Relaxed crystal structures

Sc2In2Hf2N3 (P-3m1), relaxed in r2SCAN:
{"group": "P-3m1", "cell": {"a": 3.227, "c": 15.146}, "sites": [["N", "1a", 0, 0, 0], ["Sc", "2d", "1/3", "2/3", 0.0833], ["N", "2d", "2/3", "1/3", 0.1737], ["Hf", "2c", 0, 0, 0.2513], ["In", "2d", "1/3", "2/3", 0.4137]]}

Li2Sc2Hf2N5 (P-3m1), relaxed in r2SCAN:
{"group": "P-3m1", "cell": {"a": 3.205, "c": 13.263}, "sites": [["N", "1a", 0, 0, 0], ["Sc", "2d", "1/3", "2/3", 0.0948], ["N", "2d", "2/3", "1/3", 0.1992], ["Hf", "2c", 0, 0, 0.2946], ["N", "2d", "1/3", "2/3", 0.3859], ["Li", "2d", "2/3", "1/3", 0.4514]]}

Li2Sc2Hf2N5 (P-3m1), relaxed in r2SCAN:
{"group": "P-3m1", "cell": {"a": 3.185, "c": 15.891}, "sites": [["N", "1a", 0, 0, 0], ["Sc", "2d", "1/3", "2/3", 0.08], ["N", "2d", "2/3", "1/3", 0.1655], ["Hf", "2c", 0, 0, 0.2494], ["N", "2d", "1/3", "2/3", 0.3195], ["Li", "2d", "2/3", "1/3", 0.3898]]}

Li2Sc2Hf3N6 (R-3m), relaxed in r2SCAN:
{"group": "R-3m", "cell": {"a": 3.204, "c": 47.612}, "sites": [["Hf", "3a", 0, 0, 0], ["N", "6c", 0, 0, 0.36], ["Sc", "6c", 0, 0, 0.7211], ["N", "6c", 0, 0, 0.0827], ["Hf", "6c", 0, 0, 0.4428], ["N", "6c", 0, 0, 0.8016], ["Li", "6c", 0, 0, 0.1531]]}

Li2Sc2Hf5N8 (P-3m1), relaxed in r2SCAN:
{"group": "P-3m1", "cell": {"a": 3.201, "c": 21.1}, "sites": [["Hf", "1a", 0, 0, 0], ["N", "2d", "1/3", "2/3", 0.0604], ["Sc", "2d", "2/3", "1/3", 0.1233], ["N", "2c", 0, 0, 0.1856], ["Hf", "2d", "1/3", "2/3", 0.2461], ["N", "2d", "2/3", "1/3", 0.3089], ["Hf", "2c", 0, 0, 0.3708], ["N", "2d", "1/3", "2/3", 0.4284], ["Li", "2d", "2/3", "1/3", 0.4693]]}

Na2Sc2Hf5N8 (P-3m1), relaxed in r2SCAN:
{"group": "P-3m1", "cell": {"a": 3.209, "c": 24.62}, "sites": [["Hf", "1a", 0, 0, 0], ["N", "2d", "1/3", "2/3", 0.0516], ["Sc", "2d", "2/3", "1/3", 0.1055], ["N", "2c", 0, 0, 0.1595], ["Hf", "2d", "1/3", "2/3", 0.2102], ["N", "2d", "2/3", "1/3", 0.2639], ["Hf", "2c", 0, 0, 0.3215], ["N", "2d", "1/3", "2/3", 0.3629], ["Na", "2d", "2/3", "1/3", 0.4319]]}

KSc2Hf5N8 (R-3m), relaxed in r2SCAN:
{"group": "R-3m", "cell": {"a": 3.214, "c": 66.287}, "sites": [["Hf", "3a", 0, 0, 0], ["N", "6c", 0, 0, 0.6857], ["Sc", "6c", 0, 0, 0.3726], ["N", "6c", 0, 0, 0.0592], ["Hf", "6c", 0, 0, 0.7446], ["N", "6c", 0, 0, 0.4312], ["Hf", "6c", 0, 0, 0.1196], ["N", "6c", 0, 0, 0.8012], ["K", "3b", 0, 0, 0.5]]}

CsSc2Hf5N8 (R-3m), relaxed in r2SCAN:
{"group": "R-3m", "cell": {"a": 3.236, "c": 68.122}, "sites": [["Hf", "3a", 0, 0, 0], ["N", "6c", 0, 0, 0.6851], ["Sc", "6c", 0, 0, 0.3714], ["N", "6c", 0, 0, 0.0575], ["Hf", "6c", 0, 0, 0.7422], ["N", "6c", 0, 0, 0.4282], ["Hf", "6c", 0, 0, 0.116], ["N", "6c", 0, 0, 0.7969], ["Cs", "3b", 0, 0, 0.5]]}

RbSc2Hf5N8 (R-3m), relaxed in r2SCAN:
{"group": "R-3m", "cell": {"a": 3.219, "c": 67.191}, "sites": [["Hf", "3a", 0, 0, 0], ["N", "6c", 0, 0, 0.6854], ["Sc", "6c", 0, 0, 0.372], ["N", "6c", 0, 0, 0.0584], ["Hf", "6c", 0, 0, 0.7435], ["N", "6c", 0, 0, 0.4298], ["Hf", "6c", 0, 0, 0.1179], ["N", "6c", 0, 0, 0.7992], ["Rb", "3b", 0, 0, 0.5]]}

RbSc2Hf5N8 (R-3m), relaxed in LDA:
{"group": "R-3m", "cell": {"a": 3.173, "c": 66.097}, "sites": [["Hf", "3a", 0, 0, 0], ["N", "6c", 0, 0, 0.6856], ["Sc", "6c", 0, 0, 0.372], ["N", "6c", 0, 0, 0.0583], ["Hf", "6c", 0, 0, 0.7437], ["N", "6c", 0, 0, 0.43], ["Hf", "6c", 0, 0, 0.1181], ["N", "6c", 0, 0, 0.7997], ["Rb", "3b", 0, 0, 0.5]]}

RbSc2Hf4TiN8 (R-3m), relaxed in r2SCAN:
{"group": "R-3m", "cell": {"a": 3.194, "c": 66.671}, "sites": [["Ti", "3a", 0, 0, 0], ["N", "6c", 0, 0, 0.6844], ["Sc", "6c", 0, 0, 0.37], ["N", "6c", 0, 0, 0.0573], ["Hf", "6c", 0, 0, 0.7426], ["N", "6c", 0, 0, 0.429], ["Hf", "6c", 0, 0, 0.1174], ["N", "6c", 0, 0, 0.799], ["Rb", "3b", 0, 0, 0.5]]}

RbSc2Hf5N8 (P63/mmc), relaxed in r2SCAN:
{"group": "P6_3/mmc", "cell": {"a": 3.219, "c": 44.789}, "sites": [["Hf", "2a", 0, 0, 0], ["N", "4f", "1/3", "2/3", 0.0281], ["Sc", "4f", "2/3", "1/3", 0.0582], ["N", "4e", 0, 0, 0.0876], ["Hf", "4f", "1/3", "2/3", 0.1153], ["N", "4f", "2/3", "1/3", 0.1447], ["Hf", "4e", 0, 0, 0.1769], ["N", "4f", "1/3", "2/3", 0.1989], ["Rb", "2d", "2/3", "1/3", 0.25]]}

RbSc2Hf5N8 (P-3m1), relaxed in r2SCAN:
{"group": "P-3m1", "cell": {"a": 3.214, "c": 22.696}, "sites": [["Hf", "1a", 0, 0, 0], ["N", "2d", "1/3", "2/3", 0.0599], ["Hf", "2c", 0, 0, 0.1231], ["N", "2d", "2/3", "1/3", 0.1769], ["Sc", "2d", "1/3", "2/3", 0.2369], ["N", "2c", 0, 0, 0.2925], ["Hf", "2d", "2/3", "1/3", 0.3556], ["N", "2d", "1/3", "2/3", 0.3989], ["Rb", "1b", 0, 0, 0.5]]}
